Relaxed structures from a DFT study of the etch step (*N)3Si(NH2) + HF(g) + H2O(g) → (*N)3SiF + H2O(g) + NH3(g) (HF replacing NH2, with H2O as the proton's relay) on amorphous Si3N4 with 4.3 NH2 and 4.3 NH per nm²

They can include metastable forms, forms that only their symmetry keeps from distorting, and reference structures, such as a clean host or a free molecule. Many lattices were held, and may come from another functional. Learned potentials proposed many of the starting structures, and made any amorphous part.

A slab (1 F, 31 H, 46 N, 1 O and 31 Si atoms), relaxed in r2SCAN+rVV10 with the first 39 atoms held:
110
Lattice="10.7284 0 0 0.5929 10.8538 0 0 0 25" pbc="T T F"
H 2.188 4.547 6
H 5.754 2.33 6.18
H 10.494 4.261 6.169
H 3.997 7.335 6.398
H 6.981 8.052 6.418
H 3.483 2.948 6.589
H 6.258 10.457 6.727
H 5.228 4.859 6.786
Si 1.007 4.577 6.898
H 1.956 8.568 7.009
H 10.335 1.802 7.179
N 3.734 6.919 7.282
Si 5.192 1.868 7.478
N 3.711 2.662 7.536
N 8.811 6.255 7.483
H 2.967 10.382 7.474
N 5.474 0.144 7.553
H 8.732 0.884 7.606
H 11.187 8.916 7.608
N 0.959 6.191 7.706
Si 7.428 7.49 7.714
N 8.138 0.096 7.828
Si 4.791 5.75 7.882
Si 2.231 7.385 7.867
N 10.335 8.554 8.019
N 1.193 3.546 8.275
Si 10.277 6.88 8.401
N 3.258 10.443 8.433
Si 10.619 2.415 8.501
N 6.178 6.616 8.522
Si 6.697 0.455 8.707
N 6.376 2.136 8.839
Si 2.889 3.427 8.774
Si 9.291 9.658 8.783
Si 8.696 4.95 8.914
N 7.897 8.588 8.904
N 9.094 3.269 8.985
N 3.942 4.813 9.137
N 2.371 7.853 9.543
Si 2.27 0.797 9.615
N 0.545 1.144 9.57
Si 3.483 9.26 9.63
Si 7.499 3.028 9.845
N 9.798 5.969 9.783
N 7.276 4.742 9.896
N 3.101 2.256 9.986
N 4.978 8.631 9.997
Si 6.637 8.918 10.037
Si 6.42 6.199 10.217
N 7.099 10.531 10.342
N 9.64 10.521 10.314
Si 3.918 5.092 10.826
N 3.423 10.561 10.812
Si 10.521 0.26 10.889
Si 1.962 7.064 11.104
N 7.024 7.594 11.103
N 5.003 6.288 11.237
N 2.293 5.342 11.28
Si 10.028 5.751 11.441
N 7.804 2.457 11.461
Si 8.416 10.343 11.512
Si 3.673 2.452 11.61
N 4.642 3.805 11.631
Si 4.703 7.945 11.613
N 0.96 9.679 11.607
N 10.509 4.114 11.79
N 11.106 7.053 11.758
N 3.033 7.993 12.138
N 4.741 1.271 12.247
N 10.481 1.347 12.278
Si 9.43 2.776 12.271
Si 4.386 10.707 12.261
Si 1.429 4.244 12.37
Si 10.63 8.574 12.422
N 8.954 8.863 12.371
N 2.21 2.689 12.517
N 8.737 6.039 12.522
Si 7.909 7.515 12.549
Si 6.449 1.792 12.589
H 4.882 4.096 12.579
N 5.253 9.277 12.594
Si 2.139 9.354 12.831
N 7.388 0.393 12.896
Si 1.299 1.382 13.137
H 8.499 5.297 13.171
N 2.93 10.827 13.314
H 5.777 9.118 13.45
H 7.897 10.696 13.74
N 6.26 2.791 13.942
N 9.083 3.238 13.903
N 0.856 8.812 13.875
N 1.348 4.758 14.022
N 7.011 7.63 14.028
H 6.987 3.466 14.128
H 5.352 3.166 14.242
H 0.957 5.684 14.165
H 6.338 6.896 14.228
H 9.8 3.812 14.332
H 2.289 4.711 14.449
H 8.681 2.58 14.558
H 0.972 8.125 14.608
F 3.99 4.145 14.71
N 1.022 1.846 14.865
H 0.72 2.828 14.915
H 7.583 7.769 14.853
H 0.377 1.247 15.373
H 2.042 1.858 15.351
H 3.651 3.029 15.412
H 3.99 1.468 15.609
O 3.351 2.131 15.889

A slab (1 F, 31 H, 46 N, 1 O and 31 Si atoms), relaxed in r2SCAN+rVV10 with the first 39 atoms held:
110
Lattice="10.7284 0 0 0.5929 10.8538 0 0 0 25" pbc="T T F"
H 2.188 4.547 6
H 5.754 2.33 6.18
H 10.494 4.261 6.169
H 3.997 7.335 6.398
H 6.981 8.052 6.418
H 3.483 2.948 6.589
H 6.258 10.457 6.727
H 5.228 4.859 6.786
Si 1.007 4.577 6.898
H 1.956 8.568 7.009
H 10.335 1.802 7.179
N 3.734 6.919 7.282
Si 5.192 1.868 7.478
N 3.711 2.662 7.536
N 8.811 6.255 7.483
H 2.967 10.382 7.474
N 5.474 0.144 7.553
H 8.732 0.884 7.606
H 11.187 8.916 7.608
N 0.959 6.191 7.706
Si 7.428 7.49 7.714
N 8.138 0.096 7.828
Si 4.791 5.75 7.882
Si 2.231 7.385 7.867
N 10.335 8.554 8.019
N 1.193 3.546 8.275
Si 10.277 6.88 8.401
N 3.258 10.443 8.433
Si 10.619 2.415 8.501
N 6.178 6.616 8.522
Si 6.697 0.455 8.707
N 6.376 2.136 8.839
Si 2.889 3.427 8.774
Si 9.291 9.658 8.783
Si 8.696 4.95 8.914
N 7.897 8.588 8.904
N 9.094 3.269 8.985
N 3.942 4.813 9.137
N 2.371 7.853 9.543
Si 2.255 0.793 9.624
N 0.537 1.146 9.572
Si 3.479 9.263 9.634
Si 7.49 3.032 9.838
N 9.796 5.955 9.78
N 7.272 4.743 9.891
N 3.103 2.242 9.972
N 4.976 8.632 9.998
Si 6.635 8.924 10.035
Si 6.422 6.199 10.216
N 7.1 10.534 10.343
N 9.647 10.526 10.318
Si 3.913 5.085 10.821
N 3.394 10.55 10.835
Si 10.509 0.313 10.922
Si 1.963 7.046 11.073
N 7.013 7.603 11.111
N 2.281 5.329 11.239
N 5.011 6.271 11.249
Si 10.038 5.751 11.443
N 7.759 2.475 11.468
Si 8.423 10.351 11.51
Si 3.607 2.425 11.622
N 4.592 3.775 11.615
Si 4.712 7.938 11.608
N 11.1 7.076 11.675
N 0.946 9.737 11.671
N 10.514 4.132 11.842
N 3.033 7.967 12.126
N 4.718 1.263 12.254
N 10.419 1.405 12.272
Si 9.404 2.809 12.282
Si 4.351 10.707 12.293
Si 1.463 4.219 12.369
Si 10.637 8.558 12.383
N 8.962 8.875 12.375
Si 6.423 1.777 12.543
N 2.148 2.616 12.5
H 5.044 4.013 12.491
N 8.727 6.044 12.505
Si 7.919 7.524 12.544
N 5.229 9.271 12.608
Si 2.153 9.33 12.83
N 7.366 0.393 12.902
H 8.621 5.36 13.247
Si 1.15 1.376 13.382
N 2.926 10.814 13.389
H 5.771 9.12 13.454
H 7.778 10.65 13.7
N 0.886 8.645 13.849
N 6.186 2.835 13.868
N 8.997 3.267 13.915
N 1.58 5.051 13.886
H 2.191 5.857 13.886
N 7.045 7.666 14.041
H 6.832 3.564 14.126
H 6.373 6.937 14.257
H 5.309 2.846 14.364
H 9.806 3.597 14.431
H 1.029 7.808 14.403
H 8.477 2.609 14.483
H 11.19 10.218 14.522
N 0.022 0.372 14.722
F 1.096 2.43 14.673
H 1.734 4.48 14.705
H 9.86 0.859 14.769
H 7.643 7.797 14.848
H 3.192 10.619 15.283
H 0.493 0.418 15.626
O 3.054 10.521 16.251
H 3.089 0.271 16.655

A slab (1 F, 31 H, 46 N, 1 O and 31 Si atoms), relaxed in r2SCAN+rVV10 with the first 39 atoms held:
110
Lattice="10.7284 0 0 0.5929 10.8538 0 0 0 25" pbc="T T F"
H 2.188 4.547 6
H 5.754 2.33 6.18
H 10.494 4.261 6.169
H 3.997 7.335 6.398
H 6.981 8.052 6.418
H 3.483 2.948 6.589
H 6.258 10.457 6.727
H 5.228 4.859 6.786
Si 1.007 4.577 6.898
H 1.956 8.568 7.009
H 10.335 1.802 7.179
N 3.734 6.919 7.282
Si 5.192 1.868 7.478
N 3.711 2.662 7.536
N 8.811 6.255 7.483
H 2.967 10.382 7.474
N 5.474 0.144 7.553
H 8.732 0.884 7.606
H 11.187 8.916 7.608
N 0.959 6.191 7.706
Si 7.428 7.49 7.714
N 8.138 0.096 7.828
Si 4.791 5.75 7.882
Si 2.231 7.385 7.867
N 10.335 8.554 8.019
N 1.193 3.546 8.275
Si 10.277 6.88 8.401
N 3.258 10.443 8.433
Si 10.619 2.415 8.501
N 6.178 6.616 8.522
Si 6.697 0.455 8.707
N 6.376 2.136 8.839
Si 2.889 3.427 8.774
Si 9.291 9.658 8.783
Si 8.696 4.95 8.914
N 7.897 8.588 8.904
N 9.094 3.269 8.985
N 3.942 4.813 9.137
N 2.371 7.853 9.543
Si 2.253 0.791 9.624
N 0.535 1.135 9.558
Si 3.481 9.265 9.635
Si 7.492 3.03 9.837
N 9.794 5.956 9.778
N 7.272 4.742 9.891
N 3.082 2.25 9.987
N 4.978 8.634 10.001
Si 6.637 8.923 10.036
Si 6.424 6.2 10.216
N 7.102 10.534 10.344
N 9.649 10.515 10.319
Si 3.919 5.086 10.824
N 3.394 10.552 10.835
Si 10.512 0.305 10.91
Si 1.966 7.049 11.075
N 7.021 7.602 11.109
N 5.013 6.275 11.248
N 2.29 5.333 11.251
Si 10.039 5.756 11.438
N 7.774 2.468 11.46
Si 8.424 10.349 11.511
Si 3.613 2.428 11.63
N 4.594 3.778 11.618
Si 4.711 7.942 11.611
N 11.099 7.081 11.663
N 0.938 9.74 11.691
N 10.522 4.135 11.827
N 3.034 7.972 12.127
N 10.439 1.419 12.238
N 4.72 1.263 12.26
Si 9.412 2.814 12.263
Si 4.342 10.712 12.305
Si 1.457 4.235 12.373
Si 10.635 8.553 12.389
N 8.96 8.874 12.388
H 5.076 3.991 12.487
N 8.734 6.043 12.506
Si 7.917 7.519 12.548
Si 6.432 1.786 12.554
N 2.172 2.64 12.56
N 5.229 9.275 12.611
Si 2.152 9.326 12.843
N 7.379 0.397 12.907
H 8.632 5.357 13.247
Si 1.142 1.346 13.369
N 2.907 10.815 13.387
H 5.742 9.114 13.472
H 7.748 10.639 13.684
N 6.224 2.879 13.835
N 9.03 3.268 13.9
N 1.529 5.088 13.887
H 2.249 5.8 13.908
N 0.896 8.605 13.858
N 7.03 7.639 14.038
H 6.912 3.581 14.058
H 6.371 6.891 14.233
H 9.649 0.59 14.348
H 1.056 7.723 14.333
H 5.396 2.884 14.427
H 3.188 3.09 14.41
H 9.844 3.596 14.408
H 8.509 2.62 14.478
N 10.588 0.318 14.636
H 11.239 10.13 14.587
F 1.067 2.34 14.706
H 1.599 4.529 14.727
H 7.623 7.753 14.853
O 3.711 3.154 15.233
H 10.737 0.62 15.594
H 3.32 2.47 15.786

A slab (1 F, 31 H, 46 N, 1 O and 31 Si atoms), relaxed in r2SCAN+rVV10 with the first 39 atoms held:
110
Lattice="10.7284 0 0 0.5929 10.8538 0 0 0 25" pbc="T T F"
H 2.188 4.547 6
H 5.754 2.33 6.18
H 10.494 4.261 6.169
H 3.997 7.335 6.398
H 6.981 8.052 6.418
H 3.483 2.948 6.589
H 6.258 10.457 6.727
H 5.228 4.859 6.786
Si 1.007 4.577 6.898
H 1.956 8.568 7.009
H 10.335 1.802 7.179
N 3.734 6.919 7.282
Si 5.192 1.868 7.478
N 3.711 2.662 7.536
N 8.811 6.255 7.483
H 2.967 10.382 7.474
N 5.474 0.144 7.553
H 8.732 0.884 7.606
H 11.187 8.916 7.608
N 0.959 6.191 7.706
Si 7.428 7.49 7.714
N 8.138 0.096 7.828
Si 4.791 5.75 7.882
Si 2.231 7.385 7.867
N 10.335 8.554 8.019
N 1.193 3.546 8.275
Si 10.277 6.88 8.401
N 3.258 10.443 8.433
Si 10.619 2.415 8.501
N 6.178 6.616 8.522
Si 6.697 0.455 8.707
N 6.376 2.136 8.839
Si 2.889 3.427 8.774
Si 9.291 9.658 8.783
Si 8.696 4.95 8.914
N 7.897 8.588 8.904
N 9.094 3.269 8.985
N 3.942 4.813 9.137
N 2.371 7.853 9.543
Si 2.259 0.79 9.617
N 0.536 1.13 9.555
Si 3.49 9.258 9.63
Si 7.5 3.031 9.843
N 9.797 5.969 9.782
N 7.272 4.742 9.885
N 3.061 2.264 10.005
N 4.982 8.621 9.998
Si 6.639 8.919 10.04
Si 6.428 6.202 10.217
N 9.637 10.509 10.314
N 7.098 10.532 10.35
Si 3.931 5.09 10.826
N 3.428 10.557 10.811
Si 10.517 0.256 10.881
Si 1.977 7.055 11.099
N 7.03 7.597 11.111
N 5.017 6.28 11.247
N 2.307 5.333 11.28
Si 10.033 5.737 11.433
N 7.807 2.48 11.464
Si 8.417 10.316 11.522
Si 3.671 2.446 11.613
N 4.641 3.789 11.601
Si 4.717 7.94 11.623
N 0.966 9.677 11.601
N 10.533 4.109 11.785
N 0.394 7.031 11.758
N 3.04 7.988 12.136
N 4.747 1.27 12.241
N 10.49 1.353 12.251
Si 9.441 2.782 12.271
Si 4.387 10.707 12.266
Si 1.44 4.262 12.392
Si 10.65 8.555 12.399
N 8.984 8.842 12.357
H 5.143 3.988 12.466
N 8.716 6 12.49
Si 7.935 7.501 12.55
Si 6.469 1.761 12.56
N 2.241 2.708 12.614
N 5.235 9.273 12.608
Si 2.151 9.358 12.82
N 7.319 0.321 12.892
Si 1.272 1.377 13.175
H 8.61 5.323 13.239
N 2.926 10.838 13.308
H 5.868 9.168 13.392
H 7.779 0.158 13.793
N 6.252 2.884 13.817
N 9.103 3.208 13.92
N 0.869 8.792 13.865
N 1.322 4.872 14.001
N 7.091 7.648 14.043
H 7.038 3.43 14.141
H 1.034 5.838 14.085
H 9.938 3.609 14.348
H 3.204 2.897 14.377
H 6.576 6.865 14.421
H 8.784 2.441 14.504
H 5.497 2.784 14.488
H 2.088 4.678 14.637
H 1.006 8.084 14.575
F 0.838 1.719 14.686
H 7.555 8.163 14.776
H 10.292 10.17 14.949
O 3.599 3.046 15.258
N 9.665 10.833 15.415
H 9.682 0.728 15.73
H 3.105 2.443 15.823
H 9.324 10.375 16.255

A slab (1 F, 31 H, 46 N, 1 O and 31 Si atoms), relaxed in r2SCAN+rVV10 with the first 39 atoms held:
110
Lattice="10.7284 0 0 0.5929 10.8538 0 0 0 25" pbc="T T F"
H 2.188 4.547 6
H 5.754 2.33 6.18
H 10.494 4.261 6.169
H 3.997 7.335 6.398
H 6.981 8.052 6.418
H 3.483 2.948 6.589
H 6.258 10.457 6.727
H 5.228 4.859 6.786
Si 1.007 4.577 6.898
H 1.956 8.568 7.009
H 10.335 1.802 7.179
N 3.734 6.919 7.282
Si 5.192 1.868 7.478
N 3.711 2.662 7.536
N 8.811 6.255 7.483
H 2.967 10.382 7.474
N 5.474 0.144 7.553
H 8.732 0.884 7.606
H 11.187 8.916 7.608
N 0.959 6.191 7.706
Si 7.428 7.49 7.714
N 8.138 0.096 7.828
Si 4.791 5.75 7.882
Si 2.231 7.385 7.867
N 10.335 8.554 8.019
N 1.193 3.546 8.275
Si 10.277 6.88 8.401
N 3.258 10.443 8.433
Si 10.619 2.415 8.501
N 6.178 6.616 8.522
Si 6.697 0.455 8.707
N 6.376 2.136 8.839
Si 2.889 3.427 8.774
Si 9.291 9.658 8.783
Si 8.696 4.95 8.914
N 7.897 8.588 8.904
N 9.094 3.269 8.985
N 3.942 4.813 9.137
N 2.371 7.853 9.543
Si 2.262 0.793 9.618
N 0.542 1.139 9.56
Si 3.49 9.259 9.63
Si 7.496 3.032 9.838
N 9.795 5.969 9.782
N 7.275 4.744 9.89
N 3.079 2.258 9.996
N 4.983 8.628 10.002
Si 6.642 8.919 10.043
Si 6.429 6.204 10.219
N 7.103 10.534 10.342
N 9.645 10.526 10.312
Si 3.931 5.085 10.826
N 3.421 10.555 10.814
Si 10.522 0.274 10.893
Si 1.974 7.05 11.098
N 7.027 7.598 11.113
N 5.014 6.279 11.244
N 2.306 5.329 11.29
Si 10.017 5.746 11.437
N 7.793 2.47 11.458
Si 8.424 10.339 11.514
Si 3.661 2.446 11.618
N 4.647 3.783 11.597
Si 4.723 7.939 11.619
N 0.958 9.687 11.615
N 10.505 4.115 11.795
N 0.386 7.037 11.75
N 3.041 7.98 12.137
N 4.739 1.267 12.247
N 10.492 1.361 12.268
Si 9.432 2.766 12.273
Si 4.381 10.705 12.269
Si 1.425 4.234 12.367
Si 10.637 8.56 12.389
N 8.971 8.859 12.351
Si 6.46 1.765 12.548
H 5.119 3.989 12.477
N 8.709 6.022 12.504
N 2.223 2.701 12.571
Si 7.917 7.521 12.57
N 5.255 9.277 12.598
Si 2.156 9.353 12.81
N 7.38 0.378 12.891
Si 1.28 1.39 13.233
H 8.56 5.327 13.227
N 2.931 10.819 13.321
H 5.745 9.117 13.471
N 6.217 2.898 13.814
H 7.949 10.735 13.781
N 9.074 3.198 13.921
N 0.88 8.743 13.866
N 1.276 4.812 14.006
H 0.827 5.717 14.097
N 7.101 7.665 14.067
H 7.041 3.361 14.181
H 9.839 3.731 14.328
H 8.844 2.426 14.538
H 5.555 2.643 14.534
H 2.139 4.827 14.539
H 6.68 6.865 14.516
H 1.062 7.949 14.469
H 7.46 8.338 14.741
N 0.852 1.644 14.902
H 10.856 9.807 15.014
H 0.661 2.613 15.139
H 10.276 0.436 15.461
H 1.607 1.322 15.5
F 8.078 10.073 15.502
H 9.088 10.27 15.593
O 10.433 10.428 15.675

A slab (1 F, 31 H, 46 N, 1 O and 31 Si atoms), relaxed in r2SCAN+rVV10 with the first 39 atoms held:
110
Lattice="10.7284 0 0 0.5929 10.8538 0 0 0 25" pbc="T T F"
H 2.188 4.547 6
H 5.754 2.33 6.18
H 10.494 4.261 6.169
H 3.997 7.335 6.398
H 6.981 8.052 6.418
H 3.483 2.948 6.589
H 6.258 10.457 6.727
H 5.228 4.859 6.786
Si 1.007 4.577 6.898
H 1.956 8.568 7.009
H 10.335 1.802 7.179
N 3.734 6.919 7.282
Si 5.192 1.868 7.478
N 3.711 2.662 7.536
N 8.811 6.255 7.483
H 2.967 10.382 7.474
N 5.474 0.144 7.553
H 8.732 0.884 7.606
H 11.187 8.916 7.608
N 0.959 6.191 7.706
Si 7.428 7.49 7.714
N 8.138 0.096 7.828
Si 4.791 5.75 7.882
Si 2.231 7.385 7.867
N 10.335 8.554 8.019
N 1.193 3.546 8.275
Si 10.277 6.88 8.401
N 3.258 10.443 8.433
Si 10.619 2.415 8.501
N 6.178 6.616 8.522
Si 6.697 0.455 8.707
N 6.376 2.136 8.839
Si 2.889 3.427 8.774
Si 9.291 9.658 8.783
Si 8.696 4.95 8.914
N 7.897 8.588 8.904
N 9.094 3.269 8.985
N 3.942 4.813 9.137
N 2.371 7.853 9.543
Si 2.259 0.792 9.617
N 0.538 1.14 9.561
Si 3.487 9.257 9.625
Si 7.492 3.033 9.845
N 9.8 5.968 9.788
N 7.273 4.745 9.887
N 3.079 2.255 9.991
N 4.979 8.623 9.997
Si 6.636 8.917 10.037
Si 6.423 6.201 10.218
N 7.1 10.53 10.345
N 9.642 10.519 10.31
Si 3.927 5.086 10.826
N 3.412 10.548 10.812
Si 10.512 0.284 10.891
Si 1.979 7.05 11.093
N 7.022 7.598 11.115
N 5.01 6.28 11.246
N 2.298 5.334 11.26
Si 10.036 5.735 11.446
N 7.78 2.482 11.469
Si 8.42 10.322 11.508
Si 3.659 2.445 11.614
N 4.641 3.786 11.602
Si 4.715 7.938 11.621
N 0.963 9.696 11.603
N 10.529 4.11 11.818
N 0.399 7.038 11.76
N 3.033 7.99 12.135
N 4.749 1.259 12.204
Si 4.394 10.704 12.246
N 10.467 1.357 12.27
Si 9.423 2.784 12.282
N 8.985 8.847 12.341
Si 1.466 4.256 12.392
Si 10.646 8.562 12.365
H 5.067 3.999 12.503
N 8.721 6.014 12.503
Si 7.933 7.509 12.55
Si 6.449 1.758 12.555
N 2.224 2.692 12.563
N 5.234 9.268 12.609
Si 2.165 9.376 12.796
N 7.32 0.323 12.882
Si 1.256 1.421 13.228
H 8.597 5.323 13.238
N 2.946 10.837 13.316
H 5.89 9.168 13.377
H 7.704 0.059 13.781
N 6.17 2.818 13.861
N 9.015 3.213 13.918
N 0.859 8.807 13.871
N 1.58 4.956 13.959
H 1.12 5.841 14.116
N 7.104 7.697 14.051
H 6.9 3.4 14.241
H 8.591 2.452 14.444
H 9.878 3.431 14.413
H 6.542 6.938 14.413
H 5.452 2.548 14.525
H 1.03 8.039 14.511
H 10.74 9.826 14.646
H 1.429 4.326 14.737
N 0.801 1.848 14.83
H 7.656 8.105 14.796
H 3.356 0.504 14.904
F 10.102 10.442 15.129
H 10.783 1.27 15.209
O 3.884 1.024 15.546
H 1.587 1.831 15.475
H 4.18 0.385 16.201

A slab (1 F, 31 H, 46 N, 1 O and 31 Si atoms), relaxed in r2SCAN+rVV10 with the first 39 atoms held:
110
Lattice="10.7284 0 0 0.5929 10.8538 0 0 0 25" pbc="T T F"
H 2.188 4.547 6
H 5.754 2.33 6.18
H 10.494 4.261 6.169
H 3.997 7.335 6.398
H 6.981 8.052 6.418
H 3.483 2.948 6.589
H 6.258 10.457 6.727
H 5.228 4.859 6.786
Si 1.007 4.577 6.898
H 1.956 8.568 7.009
H 10.335 1.802 7.179
N 3.734 6.919 7.282
Si 5.192 1.868 7.478
N 3.711 2.662 7.536
N 8.811 6.255 7.483
H 2.967 10.382 7.474
N 5.474 0.144 7.553
H 8.732 0.884 7.606
H 11.187 8.916 7.608
N 0.959 6.191 7.706
Si 7.428 7.49 7.714
N 8.138 0.096 7.828
Si 4.791 5.75 7.882
Si 2.231 7.385 7.867
N 10.335 8.554 8.019
N 1.193 3.546 8.275
Si 10.277 6.88 8.401
N 3.258 10.443 8.433
Si 10.619 2.415 8.501
N 6.178 6.616 8.522
Si 6.697 0.455 8.707
N 6.376 2.136 8.839
Si 2.889 3.427 8.774
Si 9.291 9.658 8.783
Si 8.696 4.95 8.914
N 7.897 8.588 8.904
N 9.094 3.269 8.985
N 3.942 4.813 9.137
N 2.371 7.853 9.543
Si 2.265 0.796 9.617
N 0.542 1.138 9.561
Si 3.486 9.26 9.628
Si 7.499 3.027 9.84
N 9.797 5.97 9.783
N 7.276 4.741 9.896
N 3.082 2.262 9.999
N 4.98 8.625 9.996
Si 6.638 8.918 10.038
Si 6.423 6.199 10.216
N 7.1 10.532 10.344
N 9.645 10.521 10.314
Si 3.92 5.092 10.824
N 3.429 10.56 10.808
Si 10.526 0.266 10.895
Si 1.966 7.064 11.105
N 7.028 7.593 11.103
N 5.011 6.281 11.246
N 2.299 5.339 11.288
Si 10.032 5.749 11.438
N 7.8 2.45 11.454
Si 8.424 10.341 11.509
Si 3.658 2.45 11.625
N 4.644 3.79 11.598
Si 4.705 7.943 11.613
N 0.966 9.679 11.605
N 10.516 4.114 11.786
N 11.11 7.052 11.757
N 3.037 7.991 12.141
N 4.737 1.271 12.259
N 10.49 1.355 12.268
Si 9.439 2.77 12.267
Si 4.38 10.703 12.26
Si 1.429 4.246 12.383
Si 10.637 8.575 12.418
N 8.96 8.862 12.368
H 5.077 4.046 12.48
N 8.738 6.035 12.518
Si 7.917 7.513 12.545
Si 6.455 1.78 12.563
N 2.222 2.703 12.576
N 5.259 9.276 12.589
Si 2.143 9.359 12.833
N 7.389 0.389 12.897
Si 1.286 1.394 13.223
H 8.526 5.301 13.185
N 2.94 10.823 13.315
H 5.792 9.122 13.44
H 7.892 10.687 13.737
N 6.252 2.838 13.875
N 9.059 3.256 13.891
N 0.858 8.811 13.873
N 1.308 4.815 14.016
N 7.031 7.641 14.033
H 6.988 3.482 14.126
H 0.928 5.75 14.119
H 6.36 6.908 14.241
H 5.364 3.066 14.299
H 9.829 3.769 14.31
H 8.727 2.545 14.532
H 2.178 4.747 14.543
H 0.971 8.134 14.615
H 7.621 7.767 14.847
N 0.969 1.747 14.899
H 0.675 2.706 15.067
F 3.942 4.056 15.287
H 0.329 1.105 15.355
H 3.957 1.169 15.407
H 2.492 1.674 15.608
H 3.745 3.119 15.601
O 3.442 1.777 15.952

A slab (1 F, 26 H, 45 N and 31 Si atoms), relaxed in r2SCAN+rVV10 with the first 39 atoms held:
103
Lattice="10.7284 0 0 0.5929 10.8538 0 0 0 25" pbc="T T F"
H 2.188 4.547 6
H 5.754 2.33 6.18
H 10.494 4.261 6.169
H 3.997 7.335 6.398
H 6.981 8.052 6.418
H 3.483 2.948 6.589
H 6.258 10.457 6.727
H 5.228 4.859 6.786
Si 1.007 4.577 6.898
H 1.956 8.568 7.009
H 10.335 1.802 7.179
N 3.734 6.919 7.282
Si 5.192 1.868 7.478
N 3.711 2.662 7.536
N 8.811 6.255 7.483
H 2.967 10.382 7.474
N 5.474 0.144 7.553
H 8.732 0.884 7.606
H 11.187 8.916 7.608
N 0.959 6.191 7.706
Si 7.428 7.49 7.714
N 8.138 0.096 7.828
Si 4.791 5.75 7.882
Si 2.231 7.385 7.867
N 10.335 8.554 8.019
N 1.193 3.546 8.275
Si 10.277 6.88 8.401
N 3.258 10.443 8.433
Si 10.619 2.415 8.501
N 6.178 6.616 8.522
Si 6.697 0.455 8.707
N 6.376 2.136 8.839
Si 2.889 3.427 8.774
Si 9.291 9.658 8.783
Si 8.696 4.95 8.914
N 7.897 8.588 8.904
N 9.094 3.269 8.985
N 3.942 4.813 9.137
N 2.371 7.853 9.543
Si 2.263 0.795 9.616
N 0.54 1.132 9.554
Si 3.486 9.261 9.629
Si 7.498 3.029 9.839
N 9.795 5.97 9.784
N 7.274 4.74 9.892
N 3.074 2.263 10.002
N 4.98 8.627 9.998
Si 6.639 8.917 10.039
Si 6.423 6.2 10.216
N 7.101 10.531 10.344
N 9.644 10.517 10.313
Si 3.921 5.095 10.825
N 3.427 10.56 10.81
Si 10.528 0.257 10.887
Si 1.963 7.065 11.103
N 7.035 7.59 11.099
N 5.011 6.285 11.247
N 2.296 5.34 11.274
Si 10.03 5.743 11.439
N 7.797 2.46 11.459
Si 8.424 10.334 11.51
Si 3.658 2.453 11.626
N 4.637 3.794 11.602
Si 4.699 7.945 11.615
N 0.964 9.671 11.601
N 10.519 4.11 11.786
N 11.108 7.044 11.762
N 3.033 7.992 12.144
N 4.743 1.273 12.249
N 10.497 1.35 12.253
Si 9.447 2.768 12.276
Si 4.379 10.709 12.265
Si 1.435 4.254 12.381
Si 10.635 8.57 12.42
N 8.959 8.859 12.371
Si 6.461 1.777 12.547
H 5.11 4.01 12.477
N 8.72 6.016 12.505
Si 7.919 7.506 12.543
N 2.223 2.707 12.588
N 5.256 9.279 12.59
Si 2.138 9.364 12.837
N 7.39 0.386 12.896
Si 1.281 1.388 13.196
H 8.592 5.332 13.243
N 2.931 10.836 13.312
H 5.761 9.112 13.456
H 7.898 10.686 13.736
N 6.233 2.901 13.819
N 9.101 3.188 13.928
N 0.855 8.81 13.868
N 1.335 4.878 13.99
N 7.04 7.635 14.034
H 1.156 5.87 14.08
H 7.056 3.361 14.194
H 9.922 3.638 14.335
H 6.461 6.844 14.294
H 8.879 2.389 14.515
H 5.525 2.701 14.51
H 2.066 4.595 14.628
F 0.831 1.737 14.687
H 0.943 8.18 14.652
H 7.607 7.896 14.832
